Relaxed structures: Pm-3m RuAl(100) on P42/mnm MoO2(001)

5 cells of RuAl(100) on 2 of MoO2(001), with [02-1] along [110]; the film is strained by +4.3% and +4.3% in the plane and −3.3% along its normal. The learned potential PET-MAD placed the film on the substrate, for up to three pairs of terminations. DFT then relaxed up to 6 Å on each side of the interface, with the rest of the substrate held and the rest of the film rigid, and the same atoms of each slab alone.

The interface (20 Al, 18 Mo, 36 O and 20 Ru atoms), relaxed in r2SCAN+rVV10:
94
Lattice="4.912 4.912 0 -4.912 4.912 0 0 0 35.84" pbc="T T F"
O 1.306 1.305 6.717
O -1.305 3.607 6.71
O 3.607 3.607 6.71
O 1.306 6.217 6.717
Mo -0.002 4.91 6.963
Mo 4.91 4.91 6.963
O 1.086 3.823 8.113
O -1.088 5.999 8.118
O 3.824 5.999 8.118
Mo -2.457 7.364 8.07
Mo 2.455 7.364 8.07
O 1.086 8.735 8.113
O -1.377 3.534 9.399
O 3.535 3.535 9.399
Mo 0 4.91 9.406
O -3.534 6.287 9.4
O 1.378 6.287 9.4
Mo 0.001 9.822 9.406
Mo -2.455 7.365 10.633
Mo 2.457 7.365 10.633
O 1.057 3.852 10.812
O -1.061 5.97 10.813
O 3.851 5.97 10.813
O 1.057 8.764 10.812
Mo 0 0 12.221
O 1.382 1.382 12.221
O -1.382 3.53 12.221
O 3.53 3.53 12.221
Mo 0 4.912 12.221
O 1.382 6.294 12.221
O -3.804 3.845 13.531
O 1.103 3.84 13.498
O -1.117 5.981 13.512
O 3.809 5.979 13.511
Mo 2.458 2.464 13.612
Mo 2.451 7.364 13.625
Mo -0.022 4.896 14.735
Mo -0.001 0.013 14.751
O 1.319 1.436 14.891
O -1.328 3.466 14.902
O 1.321 6.298 14.867
O -1.326 8.442 14.893
Mo 2.388 2.567 16.122
O 1.091 3.938 16.133
O 3.769 5.884 16.127
Mo 2.522 7.204 16.138
O -1.128 5.826 16.204
O -3.819 3.964 16.298
O 1.249 6.346 17.44
O 1.258 1.691 17.567
O -1.152 3.301 17.646
O -1.447 8.04 17.696
Mo -0.245 5.077 17.821
Mo -3.998 4.826 17.992
Ru 3.735 4.568 19.015
Ru 0.357 2.683 19.155
Ru -2.28 3.897 19.238
Ru -1.498 6.712 19.264
Ru 1.601 5.834 19.354
Al 0.459 7.889 20.576
Al -1.416 1.87 20.784
Al -0.397 4.769 20.751
Al -3.474 5.797 20.769
Al 2.251 3.724 20.863
Ru -2.499 3.818 22.047
Ru 4.328 4.766 22.038
Ru 1.422 5.879 22.069
Ru -1.429 6.766 22.059
Ru 0.411 2.804 22.159
Al -1.519 1.831 23.594
Al 2.422 3.824 23.585
Al -0.538 4.8 23.584
Al -3.463 5.751 23.556
Al 0.464 7.793 23.573
Ru 0.462 2.829 24.986
Ru -2.485 3.812 24.986
Ru 4.392 4.794 24.986
Ru 1.444 5.777 24.986
Ru -1.503 6.759 24.986
Al -1.501 1.847 26.369
Al 2.428 3.812 26.369
Al -0.519 4.795 26.369
Al -3.466 5.777 26.369
Al 0.463 7.742 26.369
Ru 0.461 2.828 27.946
Ru -2.486 3.81 27.946
Ru 4.391 4.792 27.946
Ru 1.443 5.775 27.946
Ru -1.504 6.757 27.946
Al -1.504 1.848 29.101
Al 2.426 3.813 29.101
Al -0.521 4.796 29.101
Al -3.468 5.778 29.101
Al 0.461 7.743 29.101

The strained slab of Pm-3m RuAl(100) alone (20 Al and 20 Ru atoms), relaxed in r2SCAN+rVV10:
40
Lattice="4.912 4.912 0 -4.912 4.912 0 0 0 23.04" pbc="T T F"
Ru 1.628 5.382 6.65
Ru 0.482 3.024 6.688
Ru -2.178 3.701 6.687
Ru 4.113 4.458 6.703
Ru -1.498 6.89 6.701
Al -3.474 5.67 7.903
Al 0.641 7.549 7.973
Al -1.47 1.72 8.06
Al -0.462 4.823 8.105
Al 2.379 3.673 8.247
Ru 0.461 2.697 9.44
Ru -2.445 3.728 9.403
Ru 4.461 4.664 9.379
Ru -1.472 6.659 9.433
Ru 1.495 5.688 9.483
Al -1.459 1.736 10.926
Al 2.47 3.695 10.95
Al -0.493 4.687 10.928
Al -3.429 5.667 10.907
Al 0.501 7.646 10.916
Ru 0.5 2.72 12.32
Ru -2.447 3.702 12.32
Ru 4.43 4.685 12.32
Ru 1.482 5.667 12.32
Ru -1.465 6.649 12.32
Al -1.463 1.738 13.703
Al 2.466 3.703 13.703
Al -0.481 4.685 13.703
Al -3.428 5.667 13.703
Al 0.501 7.632 13.703
Ru 0.499 2.718 15.28
Ru -2.448 3.7 15.28
Ru 4.428 4.683 15.28
Ru 1.481 5.665 15.28
Ru -1.466 6.648 15.28
Al -1.466 1.739 16.435
Al 2.464 3.704 16.435
Al -0.483 4.686 16.435
Al -3.43 5.668 16.435
Al 0.499 7.633 16.435
